Relaxed structures from a DFT study of Ni on Zn's site in ZnSe (F-43m)

They can include metastable forms and reference structures, such as a clean host or a free molecule. Learned potentials proposed many of the starting structures, and made any amorphous part.

A periodic cell (1 Ni, 108 Se and 107 Zn atoms, charge -1, net moment 1 μB), relaxed in HSE06:
216
Lattice="0 16.9995 0 -16.9995 0 0 0 0 16.9995" pbc="T T T"
Zn -11.315 -0.001 0.001
Zn -0.019 0.001 -0.001
Zn -14.167 2.829 0
Zn -2.851 2.816 0.03
Zn -5.665 5.649 0.001
Zn 0.001 5.668 0.001
Zn -14.165 8.498 -0.002
Zn -8.496 8.5 0
Zn -2.837 8.501 -0.001
Zn -11.335 11.332 0.001
Zn -5.668 11.351 -0.001
Zn -14.167 14.17 -0.001
Zn -8.482 14.183 0.03
Ni -5.626 16.957 0.043
Se -15.587 1.416 1.415
Se -9.909 1.417 1.419
Se -4.273 1.425 1.395
Se -12.75 4.249 1.417
Se -7.083 4.243 1.419
Se -1.409 4.26 1.417
Se -15.581 7.087 1.417
Se -9.916 7.083 1.417
Se -4.25 7.082 1.416
Se -12.754 9.915 1.417
Se -7.083 9.92 1.415
Se -1.42 9.92 1.416
Se -9.926 12.741 1.416
Se -15.587 12.753 1.416
Se -4.255 12.768 1.412
Se -12.748 15.584 1.416
Se -7.091 15.603 1.396
Se -1.436 15.588 1.411
Zn -14.167 0.001 2.83
Zn -2.867 0.046 2.8
Zn -11.324 2.826 2.825
Zn -5.637 2.816 2.817
Zn -0.006 2.835 2.833
Zn -14.166 5.665 2.832
Zn -8.493 5.658 2.825
Zn -2.833 5.663 2.834
Zn -11.333 8.499 2.832
Zn -5.668 8.501 2.83
Zn -0.004 8.504 2.831
Zn -14.17 11.337 2.831
Zn -8.502 11.339 2.833
Zn -2.847 11.35 2.82
Zn -11.329 14.166 2.834
Zn -5.712 14.198 2.801
Zn -0.018 14.18 2.82
Zn -8.481 16.97 2.816
Se -12.75 1.418 4.249
Se -7.085 1.419 4.242
Se -9.917 4.25 4.249
Se -7.085 7.084 4.249
Se -15.585 9.918 4.25
Se -4.25 9.92 4.246
Se -1.421 12.754 4.246
Se -15.587 15.583 4.246
Se -4.255 15.588 4.232
Se -1.416 1.418 4.251
Se -15.581 4.252 4.251
Se -4.25 4.26 4.259
Se -12.75 7.083 4.251
Se -1.416 7.087 4.251
Se -9.918 9.915 4.251
Se -12.753 12.749 4.251
Se -7.084 12.748 4.251
Se -9.926 15.583 4.258
Zn -5.668 0.001 5.648
Zn -2.847 14.18 5.649
Zn -11.335 -0.001 5.667
Zn -0.004 0.003 5.663
Zn -14.166 2.833 5.665
Zn -8.492 2.826 5.657
Zn -2.834 2.835 5.661
Zn -11.33 5.664 5.665
Zn -5.666 5.669 5.668
Zn -0.001 5.667 5.665
Zn -14.167 8.501 5.665
Zn -8.5 8.499 5.665
Zn -2.836 8.503 5.663
Zn -11.334 11.334 5.665
Zn -5.67 11.336 5.663
Zn -0.006 11.339 5.661
Zn -14.17 14.169 5.662
Zn -8.502 14.167 5.661
Se -15.582 1.417 7.084
Se -9.916 1.418 7.083
Se -4.251 1.416 7.08
Se -12.748 4.25 7.085
Se -7.084 4.25 7.083
Se -1.415 4.252 7.085
Se -15.582 7.084 7.084
Se -9.916 7.082 7.085
Se -4.249 7.087 7.085
Se -12.75 9.916 7.084
Se -7.084 9.915 7.084
Se -1.417 9.918 7.081
Se -15.585 12.75 7.081
Se -9.918 12.748 7.084
Se -4.25 12.753 7.079
Se -12.754 15.582 7.085
Se -7.083 15.584 7.079
Se -1.42 15.583 7.079
Zn -14.165 0.002 8.502
Zn -8.496 0 8.5
Zn -2.837 0.001 8.499
Zn -11.33 2.832 8.502
Zn -5.667 2.829 8.5
Zn -0.001 2.833 8.501
Zn -14.166 5.665 8.501
Zn -8.499 5.663 8.502
Zn -2.835 5.665 8.501
Zn -11.332 8.499 8.5
Zn -5.669 8.498 8.502
Zn -0.002 8.501 8.499
Zn -14.167 11.335 8.499
Zn -8.5 11.334 8.501
Zn -2.836 11.337 8.496
Zn -11.332 14.168 8.5
Zn -5.668 14.17 8.499
Zn -0.004 14.169 8.496
Se -12.747 1.416 9.919
Se -7.082 1.415 9.919
Se -1.417 1.418 9.916
Se -15.581 4.25 9.918
Se -9.914 4.247 9.92
Se -4.25 4.25 9.916
Se -12.748 7.082 9.918
Se -7.082 7.08 9.919
Se -1.416 7.083 9.916
Se -15.582 9.916 9.916
Se -9.916 9.915 9.918
Se -4.249 9.915 9.912
Se -12.75 12.749 9.916
Se -1.416 12.749 9.912
Se -7.085 12.75 9.916
Se -15.581 15.582 9.912
Se -9.916 15.583 9.916
Se -4.25 15.583 9.917
Zn -11.324 0.002 11.342
Zn 0.001 -0.001 11.331
Zn -14.164 2.832 11.337
Zn -8.496 2.83 11.345
Zn -2.842 2.826 11.342
Zn -11.33 5.663 11.336
Zn -5.669 5.658 11.342
Zn -0.002 5.663 11.336
Zn -14.166 8.499 11.334
Zn -8.499 8.497 11.337
Zn -2.835 8.499 11.334
Zn -11.33 11.335 11.336
Zn -5.666 11.332 11.331
Zn -0.001 11.334 11.332
Zn -14.166 14.168 11.334
Zn -8.493 14.175 11.342
Zn -2.833 14.166 11.337
Zn -5.665 -0.001 11.35
Se -15.583 1.418 12.75
Se -1.417 4.25 12.75
Se -15.581 7.082 12.75
Se -4.25 7.083 12.75
Se -12.748 9.915 12.75
Se -7.084 9.916 12.75
Se -1.415 9.915 12.748
Se -15.581 12.748 12.748
Se -4.25 12.741 12.739
Se -9.917 12.75 12.749
Se -12.75 15.583 12.75
Se -1.409 15.583 12.74
Se -9.907 1.409 12.759
Se -4.248 1.417 12.756
Se -12.746 4.247 12.752
Se -7.076 4.241 12.758
Se -9.914 7.079 12.752
Se -7.083 15.581 12.756
Zn -14.167 0 14.17
Zn -8.456 0.028 14.21
Zn -11.321 2.829 14.17
Zn -5.694 2.791 14.209
Zn -0.01 2.825 14.174
Zn -14.164 5.663 14.168
Zn -8.496 5.655 14.17
Zn -2.842 5.658 14.174
Zn -11.33 8.497 14.168
Zn -5.667 8.5 14.17
Zn -0.001 8.499 14.167
Zn -14.166 11.334 14.167
Zn -8.493 11.342 14.174
Zn -2.834 11.338 14.164
Zn -11.324 14.175 14.174
Zn -5.637 14.183 14.183
Zn -0.006 14.167 14.164
Zn -2.851 16.97 14.184
Se -12.747 1.415 15.585
Se -7.03 1.365 15.635
Se -1.425 1.418 15.581
Se -15.583 4.25 15.582
Se -9.908 4.241 15.59
Se -4.248 4.243 15.583
Se -12.747 7.08 15.584
Se -7.082 7.08 15.584
Se -1.417 7.084 15.581
Se -15.582 9.915 15.582
Se -9.916 9.916 15.582
Se -4.251 9.92 15.583
Se -1.416 12.748 15.582
Se -12.75 12.75 15.581
Se -7.085 12.757 15.581
Se -15.587 15.584 15.583
Se -9.909 15.581 15.583
Se -4.272 15.604 15.574
Zn -8.457 2.79 16.972
Zn -11.325 5.658 16.997
Zn -0.004 11.336 16.996
Zn -2.867 14.199 16.953

The perfect supercell (108 Se and 108 Zn atoms), relaxed in HSE06:
216
Lattice="0 16.9995 0 -16.9995 0 0 0 0 16.9995" pbc="T T T"
Zn -11.333 0 0
Zn -5.667 0 0
Zn 0 0 0
Zn -14.166 2.833 0
Zn -8.5 2.833 0
Zn -2.833 2.833 0
Zn -11.333 5.667 0
Zn -5.667 5.667 0
Zn 0 5.667 0
Zn -14.166 8.5 0
Zn -8.5 8.5 0
Zn -2.833 8.5 0
Zn -11.333 11.333 0
Zn -5.667 11.333 0
Zn 0 11.333 0
Zn -14.166 14.166 0
Zn -8.5 14.166 0
Zn -2.833 14.166 0
Se -15.583 1.417 1.417
Se -9.916 1.417 1.417
Se -4.25 1.417 1.417
Se -12.75 4.25 1.417
Se -7.083 4.25 1.417
Se -1.417 4.25 1.417
Se -15.583 7.083 1.417
Se -9.916 7.083 1.417
Se -4.25 7.083 1.417
Se -12.75 9.916 1.417
Se -7.083 9.916 1.417
Se -1.417 9.916 1.417
Se -15.583 12.75 1.417
Se -9.916 12.75 1.417
Se -4.25 12.75 1.417
Se -12.75 15.583 1.417
Se -7.083 15.583 1.417
Se -1.417 15.583 1.417
Zn -14.166 0 2.833
Zn -8.5 0 2.833
Zn -2.833 0 2.833
Zn -11.333 2.833 2.833
Zn -5.667 2.833 2.833
Zn 0 2.833 2.833
Zn -14.166 5.667 2.833
Zn -8.5 5.667 2.833
Zn -2.833 5.667 2.833
Zn -11.333 8.5 2.833
Zn -5.667 8.5 2.833
Zn 0 8.5 2.833
Zn -14.166 11.333 2.833
Zn -8.5 11.333 2.833
Zn -2.833 11.333 2.833
Zn -11.333 14.166 2.833
Zn -5.667 14.166 2.833
Zn 0 14.166 2.833
Se -12.75 1.417 4.25
Se -7.083 1.417 4.25
Se -1.417 1.417 4.25
Se -15.583 4.25 4.25
Se -9.916 4.25 4.25
Se -4.25 4.25 4.25
Se -12.75 7.083 4.25
Se -7.083 7.083 4.25
Se -1.417 7.083 4.25
Se -15.583 9.916 4.25
Se -9.916 9.916 4.25
Se -4.25 9.916 4.25
Se -12.75 12.75 4.25
Se -7.083 12.75 4.25
Se -1.417 12.75 4.25
Se -15.583 15.583 4.25
Se -9.916 15.583 4.25
Se -4.25 15.583 4.25
Zn -11.333 0 5.667
Zn -5.667 0 5.667
Zn 0 0 5.667
Zn -14.166 2.833 5.667
Zn -8.5 2.833 5.667
Zn -2.833 2.833 5.667
Zn -11.333 5.667 5.667
Zn -5.667 5.667 5.667
Zn 0 5.667 5.667
Zn -14.166 8.5 5.667
Zn -8.5 8.5 5.667
Zn -2.833 8.5 5.667
Zn -11.333 11.333 5.667
Zn -5.667 11.333 5.667
Zn 0 11.333 5.667
Zn -14.166 14.166 5.667
Zn -8.5 14.166 5.667
Zn -2.833 14.166 5.667
Se -15.583 1.417 7.083
Se -9.916 1.417 7.083
Se -4.25 1.417 7.083
Se -12.75 4.25 7.083
Se -7.083 4.25 7.083
Se -1.417 4.25 7.083
Se -15.583 7.083 7.083
Se -9.916 7.083 7.083
Se -4.25 7.083 7.083
Se -12.75 9.916 7.083
Se -7.083 9.916 7.083
Se -1.417 9.916 7.083
Se -15.583 12.75 7.083
Se -9.916 12.75 7.083
Se -4.25 12.75 7.083
Se -12.75 15.583 7.083
Se -7.083 15.583 7.083
Se -1.417 15.583 7.083
Zn -14.166 0 8.5
Zn -8.5 0 8.5
Zn -2.833 0 8.5
Zn -11.333 2.833 8.5
Zn -5.667 2.833 8.5
Zn 0 2.833 8.5
Zn -14.166 5.667 8.5
Zn -8.5 5.667 8.5
Zn -2.833 5.667 8.5
Zn -11.333 8.5 8.5
Zn -5.667 8.5 8.5
Zn 0 8.5 8.5
Zn -14.166 11.333 8.5
Zn -8.5 11.333 8.5
Zn -2.833 11.333 8.5
Zn -11.333 14.166 8.5
Zn -5.667 14.166 8.5
Zn 0 14.166 8.5
Se -12.75 1.417 9.916
Se -7.083 1.417 9.916
Se -1.417 1.417 9.916
Se -15.583 4.25 9.916
Se -9.916 4.25 9.916
Se -4.25 4.25 9.916
Se -12.75 7.083 9.916
Se -7.083 7.083 9.916
Se -1.417 7.083 9.916
Se -15.583 9.916 9.916
Se -9.916 9.916 9.916
Se -4.25 9.916 9.916
Se -12.75 12.75 9.916
Se -7.083 12.75 9.916
Se -1.417 12.75 9.916
Se -15.583 15.583 9.916
Se -9.916 15.583 9.916
Se -4.25 15.583 9.916
Zn -11.333 0 11.333
Zn -5.667 0 11.333
Zn 0 0 11.333
Zn -14.166 2.833 11.333
Zn -8.5 2.833 11.333
Zn -2.833 2.833 11.333
Zn -11.333 5.667 11.333
Zn -5.667 5.667 11.333
Zn 0 5.667 11.333
Zn -14.166 8.5 11.333
Zn -8.5 8.5 11.333
Zn -2.833 8.5 11.333
Zn -11.333 11.333 11.333
Zn -5.667 11.333 11.333
Zn 0 11.333 11.333
Zn -14.166 14.166 11.333
Zn -8.5 14.166 11.333
Zn -2.833 14.166 11.333
Se -15.583 1.417 12.75
Se -9.916 1.417 12.75
Se -4.25 1.417 12.75
Se -12.75 4.25 12.75
Se -7.083 4.25 12.75
Se -1.417 4.25 12.75
Se -15.583 7.083 12.75
Se -9.916 7.083 12.75
Se -4.25 7.083 12.75
Se -12.75 9.916 12.75
Se -7.083 9.916 12.75
Se -1.417 9.916 12.75
Se -15.583 12.75 12.75
Se -9.916 12.75 12.75
Se -4.25 12.75 12.75
Se -12.75 15.583 12.75
Se -7.083 15.583 12.75
Se -1.417 15.583 12.75
Zn -14.166 0 14.166
Zn -8.5 0 14.166
Zn -2.833 0 14.166
Zn -11.333 2.833 14.166
Zn -5.667 2.833 14.166
Zn 0 2.833 14.166
Zn -14.166 5.667 14.166
Zn -8.5 5.667 14.166
Zn -2.833 5.667 14.166
Zn -11.333 8.5 14.166
Zn -5.667 8.5 14.166
Zn 0 8.5 14.166
Zn -14.166 11.333 14.166
Zn -8.5 11.333 14.166
Zn -2.833 11.333 14.166
Zn -11.333 14.166 14.166
Zn -5.667 14.166 14.166
Zn 0 14.166 14.166
Se -12.75 1.417 15.583
Se -7.083 1.417 15.583
Se -1.417 1.417 15.583
Se -15.583 4.25 15.583
Se -9.916 4.25 15.583
Se -4.25 4.25 15.583
Se -12.75 7.083 15.583
Se -7.083 7.083 15.583
Se -1.417 7.083 15.583
Se -15.583 9.916 15.583
Se -9.916 9.916 15.583
Se -4.25 9.916 15.583
Se -12.75 12.75 15.583
Se -7.083 12.75 15.583
Se -1.417 12.75 15.583
Se -15.583 15.583 15.583
Se -9.916 15.583 15.583
Se -4.25 15.583 15.583

A periodic cell (1 Ni, 108 Se and 107 Zn atoms, net moment 2 μB), relaxed in HSE06:
216
Lattice="0 16.9995 0 -16.9995 0 0 0 0 16.9995" pbc="T T T"
Zn -8.498 2.833 -0.001
Zn -11.336 5.664 -0.002
Zn -5.658 5.659 -0.001
Zn -14.167 8.501 -0.001
Zn -2.833 8.5 0
Zn -11.341 11.341 -0.001
Zn -5.676 11.324 0
Zn -0.002 11.335 0.002
Zn -2.855 14.144 0.004
Zn -8.5 14.166 0
Zn -5.665 16.998 0.002
Ni -0.058 16.942 0.057
Se -15.606 1.394 1.349
Se -9.915 1.417 1.416
Se -4.244 1.414 1.415
Se -12.754 4.246 1.412
Se -7.081 4.249 1.416
Se -1.413 4.248 1.413
Se -15.582 7.084 1.416
Se -9.919 7.08 1.416
Se -4.248 7.081 1.416
Se -12.751 9.919 1.416
Se -7.089 9.91 1.418
Se -1.417 9.917 1.418
Se -4.265 12.734 1.425
Se -15.586 12.756 1.415
Se -9.918 12.751 1.416
Se -12.751 15.587 1.413
Se -7.083 15.582 1.418
Se -1.459 15.541 1.459
Zn -14.188 0.007 2.806
Zn -8.5 0 2.833
Zn -16.993 2.811 2.806
Zn -11.337 2.831 2.83
Zn -5.663 2.832 2.83
Zn -14.169 5.663 2.83
Zn -8.501 5.664 2.832
Zn -2.831 5.663 2.831
Zn -11.336 8.499 2.832
Zn -5.669 8.495 2.833
Zn 0 8.5 2.833
Zn -14.168 11.337 2.83
Zn -8.505 11.331 2.833
Zn -2.838 11.325 2.838
Zn -11.336 14.169 2.831
Zn -5.674 14.162 2.838
Zn -0.004 14.144 2.855
Zn -2.856 16.996 2.856
Se -12.764 1.412 4.235
Se -7.082 1.417 4.249
Se -1.415 1.414 4.244
Se -15.587 4.236 4.235
Se -9.919 4.247 4.247
Se -4.248 4.249 4.248
Se -12.752 7.081 4.247
Se -1.416 7.081 4.248
Se -15.582 9.918 4.248
Se -12.751 12.751 4.248
Se -15.586 15.585 4.244
Se -9.918 15.584 4.248
Se -7.085 7.08 4.251
Se -9.92 9.914 4.251
Se -4.254 9.91 4.254
Se -7.09 12.746 4.254
Se -1.425 12.734 4.265
Se -4.265 15.575 4.266
Zn -11.341 0.002 5.658
Zn -5.676 0 5.676
Zn -14.169 2.831 5.661
Zn -8.5 2.833 5.664
Zn -2.83 2.832 5.663
Zn -11.334 5.666 5.664
Zn -5.666 5.664 5.666
Zn 0.001 5.659 5.658
Zn -14.167 8.499 5.664
Zn -8.501 8.498 5.666
Zn -2.833 8.495 5.669
Zn -11.336 11.333 5.666
Zn -5.669 11.33 5.669
Zn 0 11.324 5.676
Zn -14.168 14.17 5.663
Zn -8.505 14.166 5.669
Zn -2.838 14.162 5.674
Zn -0.002 16.998 5.665
Se -15.584 1.416 7.081
Se -9.919 1.415 7.078
Se -4.248 1.417 7.082
Se -12.752 4.248 7.079
Se -7.083 4.248 7.083
Se -1.416 4.249 7.081
Se -15.585 7.081 7.078
Se -9.918 7.082 7.083
Se -4.251 7.08 7.085
Se -12.752 9.917 7.083
Se -7.086 9.914 7.086
Se -1.418 9.91 7.09
Se -9.92 12.749 7.085
Se -4.254 12.746 7.09
Se -15.582 12.751 7.082
Se -12.751 15.584 7.081
Se -7.09 15.581 7.09
Se -1.417 15.582 7.083
Zn -14.167 0.001 8.499
Zn -8.504 0.002 8.504
Zn -2.833 0 8.5
Zn -11.332 2.834 8.496
Zn -5.664 2.833 8.5
Zn 0.001 2.833 8.499
Zn -14.166 5.668 8.496
Zn -8.499 5.666 8.499
Zn -2.832 5.664 8.501
Zn -16.997 8.496 8.504
Zn -11.333 8.501 8.499
Zn -5.666 8.498 8.501
Zn -14.167 11.335 8.5
Zn -8.501 11.333 8.501
Zn -2.833 11.331 8.505
Zn -11.336 14.168 8.501
Zn -5.669 14.166 8.505
Zn 0 14.166 8.5
Se -12.747 1.417 9.913
Se -7.078 1.415 9.919
Se -1.416 1.417 9.915
Se -9.915 4.249 9.915
Se -4.247 4.247 9.919
Se -15.582 4.253 9.913
Se -12.75 7.085 9.915
Se -7.083 7.082 9.918
Se -1.416 7.08 9.919
Se -15.585 9.922 9.919
Se -9.918 9.917 9.918
Se -4.25 9.914 9.92
Se -7.085 12.749 9.92
Se -12.752 12.752 9.919
Se -1.416 12.751 9.918
Se -15.582 15.584 9.915
Se -9.919 15.584 9.919
Se -4.248 15.584 9.918
Zn -16.997 0.002 11.332
Zn -11.335 0.002 11.335
Zn -5.658 0.002 11.341
Zn -14.16 2.839 11.325
Zn -8.496 2.834 11.332
Zn -2.83 2.831 11.337
Zn -11.33 5.67 11.33
Zn -5.664 5.666 11.334
Zn 0.002 5.664 11.336
Zn -14.166 8.504 11.332
Zn -8.499 8.501 11.333
Zn -2.832 8.499 11.336
Zn -11.334 11.335 11.334
Zn -5.666 11.333 11.336
Zn 0.001 11.341 11.341
Zn -14.168 14.169 11.337
Zn -8.501 14.168 11.336
Zn -2.831 14.169 11.336
Se -15.576 1.423 12.739
Se -9.913 1.417 12.747
Se -12.746 4.254 12.746
Se -15.582 7.087 12.747
Se -4.235 1.412 12.764
Se -7.079 4.248 12.752
Se -1.412 4.246 12.754
Se -9.915 7.085 12.75
Se -4.247 7.081 12.752
Se -12.752 9.921 12.752
Se -7.083 9.917 12.752
Se -1.416 9.919 12.751
Se -15.587 12.764 12.764
Se -9.919 12.752 12.752
Se -4.248 12.751 12.751
Se -12.754 15.587 12.754
Se -7.081 15.584 12.751
Se -1.413 15.587 12.751
Zn -14.165 0.015 14.165
Zn -8.498 0.001 14.167
Zn -2.806 0.007 14.188
Zn -16.984 2.834 14.166
Zn -11.325 2.839 14.161
Zn -5.661 2.831 14.169
Zn -14.161 5.674 14.161
Zn -8.496 5.668 14.166
Zn -2.83 5.663 14.169
Zn -11.332 8.504 14.166
Zn -5.664 8.499 14.167
Zn 0.001 8.501 14.167
Zn -14.169 11.338 14.169
Zn -8.5 11.335 14.167
Zn -2.83 11.337 14.168
Zn -16.993 14.194 14.188
Zn -11.337 14.169 14.169
Zn -5.663 14.17 14.168
Se -12.738 1.423 15.576
Se -7.081 1.416 15.584
Se -1.349 1.394 15.606
Se -4.235 4.236 15.587
Se -15.576 4.261 15.576
Se -9.912 4.253 15.582
Se -12.747 7.087 15.582
Se -7.078 7.081 15.585
Se -1.416 7.084 15.582
Se -15.584 9.919 15.584
Se -9.919 9.922 15.585
Se -4.248 9.918 15.583
Se -12.763 12.764 15.587
Se -7.082 12.751 15.583
Se -1.415 12.756 15.586
Se -9.915 15.584 15.582
Se -4.244 15.585 15.586
Se -15.605 15.651 15.605
Zn -11.332 0.002 16.998
Zn -14.165 2.834 16.984
Zn -2.806 2.811 16.993
Zn -16.998 5.668 16.998
Zn -8.504 8.496 16.998
Zn -14.188 14.193 16.993

A periodic cell (1 Ni, 108 Se and 107 Zn atoms, charge -1, net moment 1 μB), relaxed in HSE06:
216
Lattice="0 16.9995 0 -16.9995 0 0 0 0 16.9995" pbc="T T T"
Zn -5.649 0.001 0.002
Zn -14.209 2.791 0.028
Zn -8.5 2.829 0.001
Zn -0.002 5.649 -0.001
Zn -11.342 5.658 0.003
Zn -5.669 5.668 0
Zn -14.171 8.499 0.001
Zn -8.502 8.497 0.003
Zn -2.83 8.5 0.002
Zn -11.332 11.331 0
Zn -5.664 11.336 0.004
Zn 0 11.351 0.002
Zn -8.499 14.169 0.002
Zn -2.802 14.198 0.046
Zn -11.351 16.998 -0.001
Se -15.635 1.365 1.365
Se -9.92 1.415 1.416
Se -4.242 1.418 1.419
Se -12.759 4.241 1.41
Se -7.084 4.249 1.418
Se -1.42 4.243 1.417
Se -15.585 7.08 1.416
Se -9.92 7.08 1.416
Se -4.25 7.084 1.419
Se -12.75 9.916 1.418
Se -7.085 9.915 1.418
Se -1.416 9.92 1.417
Se -9.916 12.75 1.419
Se -4.252 12.748 1.418
Se -15.582 12.757 1.419
Se -12.757 15.58 1.417
Se -7.08 15.584 1.417
Se -1.397 15.603 1.424
Zn -14.21 0.027 2.791
Zn -8.5 0 2.83
Zn -16.973 2.79 2.791
Zn -11.345 2.829 2.83
Zn -5.658 2.825 2.827
Zn -14.171 5.654 2.83
Zn -8.503 5.662 2.833
Zn -2.825 5.657 2.827
Zn -11.337 8.497 2.833
Zn -5.666 8.499 2.834
Zn 0 8.5 2.83
Zn -14.174 11.342 2.827
Zn -8.501 11.334 2.834
Zn -2.833 11.338 2.836
Zn -11.343 14.174 2.827
Zn -5.662 14.166 2.836
Zn -0.031 14.183 2.815
Zn -2.817 16.969 2.815
Se -12.759 1.409 4.242
Se -1.419 1.416 4.243
Se -15.591 4.241 4.242
Se -9.921 4.247 4.248
Se -12.753 7.079 4.248
Se -15.584 15.58 4.243
Se -7.084 1.417 4.25
Se -4.25 4.25 4.25
Se -7.085 7.081 4.25
Se -1.417 7.083 4.25
Se -15.582 9.916 4.25
Se -9.918 9.914 4.25
Se -4.252 9.915 4.252
Se -12.75 12.75 4.25
Se -7.085 12.748 4.252
Se -1.417 12.741 4.26
Se -9.917 15.582 4.25
Se -4.258 15.583 4.26
Zn -0.002 16.998 5.649
Zn -11.342 0.002 5.659
Zn -5.668 -0.002 5.669
Zn -14.171 2.829 5.655
Zn -8.503 2.831 5.664
Zn -2.825 2.825 5.658
Zn -11.337 5.663 5.665
Zn -5.665 5.663 5.664
Zn 0.001 5.657 5.659
Zn -14.169 8.497 5.664
Zn -8.501 8.499 5.666
Zn -2.832 8.499 5.667
Zn -11.337 11.334 5.664
Zn -5.666 11.334 5.668
Zn -0.002 11.332 5.669
Zn -14.174 14.174 5.658
Zn -8.501 14.167 5.667
Zn -2.834 14.166 5.663
Se -15.585 1.415 7.081
Se -9.92 1.415 7.081
Se -4.25 1.418 7.084
Se -12.753 4.247 7.08
Se -7.085 4.249 7.082
Se -1.417 4.249 7.084
Se -15.584 7.08 7.081
Se -9.918 7.081 7.082
Se -4.252 7.083 7.084
Se -12.751 9.914 7.082
Se -7.084 9.915 7.084
Se -1.418 9.914 7.088
Se -9.917 12.748 7.084
Se -4.251 12.749 7.087
Se -15.582 12.75 7.084
Se -12.751 15.582 7.084
Se -7.085 15.582 7.088
Se -1.417 15.583 7.082
Zn -14.171 0 8.501
Zn -8.502 0.001 8.499
Zn -2.83 0 8.501
Zn -11.338 2.831 8.499
Zn -5.666 2.832 8.5
Zn 0 2.829 8.501
Zn -14.169 5.662 8.498
Zn -8.501 5.665 8.5
Zn -2.832 5.665 8.5
Zn -11.335 8.499 8.5
Zn -5.666 8.5 8.501
Zn 0.001 8.498 8.499
Zn -14.168 11.334 8.5
Zn -8.499 11.334 8.501
Zn -2.831 11.337 8.504
Zn -11.335 14.167 8.5
Zn -5.663 14.168 8.504
Zn 0 14.17 8.501
Se -12.751 1.417 9.917
Se -7.085 1.417 9.916
Se -1.416 1.416 9.921
Se -15.582 4.249 9.917
Se -9.918 4.249 9.915
Se -4.252 4.251 9.915
Se -12.751 7.081 9.915
Se -7.084 7.083 9.916
Se -1.418 7.087 9.915
Se -15.583 9.915 9.916
Se -9.916 9.915 9.916
Se -4.25 9.918 9.919
Se -12.748 12.748 9.915
Se -7.082 12.749 9.919
Se -1.417 12.753 9.921
Se -15.584 15.584 9.921
Se -9.913 15.582 9.915
Se -4.247 15.583 9.921
Zn -11.332 -0.002 11.333
Zn -5.664 0.003 11.337
Zn -14.175 2.825 11.344
Zn -8.501 2.832 11.335
Zn -2.833 2.835 11.339
Zn -11.337 5.663 11.336
Zn -5.666 5.666 11.335
Zn -0.002 5.668 11.333
Zn -14.167 8.498 11.335
Zn -8.5 8.5 11.335
Zn -2.831 8.503 11.337
Zn -16.997 11.336 11.337
Zn -11.333 11.334 11.335
Zn -5.662 11.338 11.339
Zn -14.165 14.166 11.339
Zn -8.497 14.168 11.337
Zn 0 0 11.353
Zn -2.82 14.179 11.351
Se -4.252 1.417 12.749
Se -7.085 4.251 12.749
Se -1.417 4.259 12.742
Se -9.917 7.083 12.749
Se -4.251 7.087 12.749
Se -12.748 9.914 12.749
Se -15.582 12.748 12.749
Se -9.913 12.748 12.749
Se -12.741 15.582 12.742
Se -15.582 1.418 12.759
Se -9.916 1.418 12.751
Se -12.75 4.249 12.751
Se -15.582 7.083 12.751
Se -7.082 9.918 12.75
Se -1.417 9.92 12.754
Se -4.247 12.753 12.754
Se -7.08 15.583 12.754
Se -1.412 15.588 12.769
Zn -8.5 0 14.171
Zn -2.801 0.046 14.201
Zn -11.343 2.825 14.176
Zn -5.662 2.835 14.167
Zn -0.031 2.815 14.185
Zn -14.175 5.657 14.176
Zn -8.501 5.665 14.169
Zn -2.834 5.662 14.167
Zn -11.335 8.499 14.169
Zn -5.663 8.503 14.17
Zn 0 8.5 14.171
Zn -14.165 11.338 14.167
Zn -8.497 11.336 14.17
Zn -2.82 11.35 14.18
Zn -16.954 14.198 14.201
Zn -11.337 14.165 14.167
Zn -5.65 14.179 14.18
Zn -14.185 16.969 14.185
Se -12.757 1.416 15.582
Se -7.08 1.416 15.585
Se -1.396 1.424 15.606
Se -15.584 4.243 15.582
Se -9.917 4.249 15.583
Se -4.259 4.26 15.583
Se -12.751 7.083 15.583
Se -7.086 7.087 15.583
Se -1.417 7.082 15.584
Se -15.584 9.92 15.585
Se -9.913 9.914 15.583
Se -4.247 9.92 15.584
Se -12.74 12.74 15.583
Se -7.08 12.753 15.584
Se -1.412 12.767 15.588
Se -15.576 15.604 15.606
Se -9.918 15.583 15.584
Se -4.232 15.587 15.588
Zn -2.817 2.816 16.97
Zn -14.184 14.182 16.97
Ni -0.042 16.957 16.96
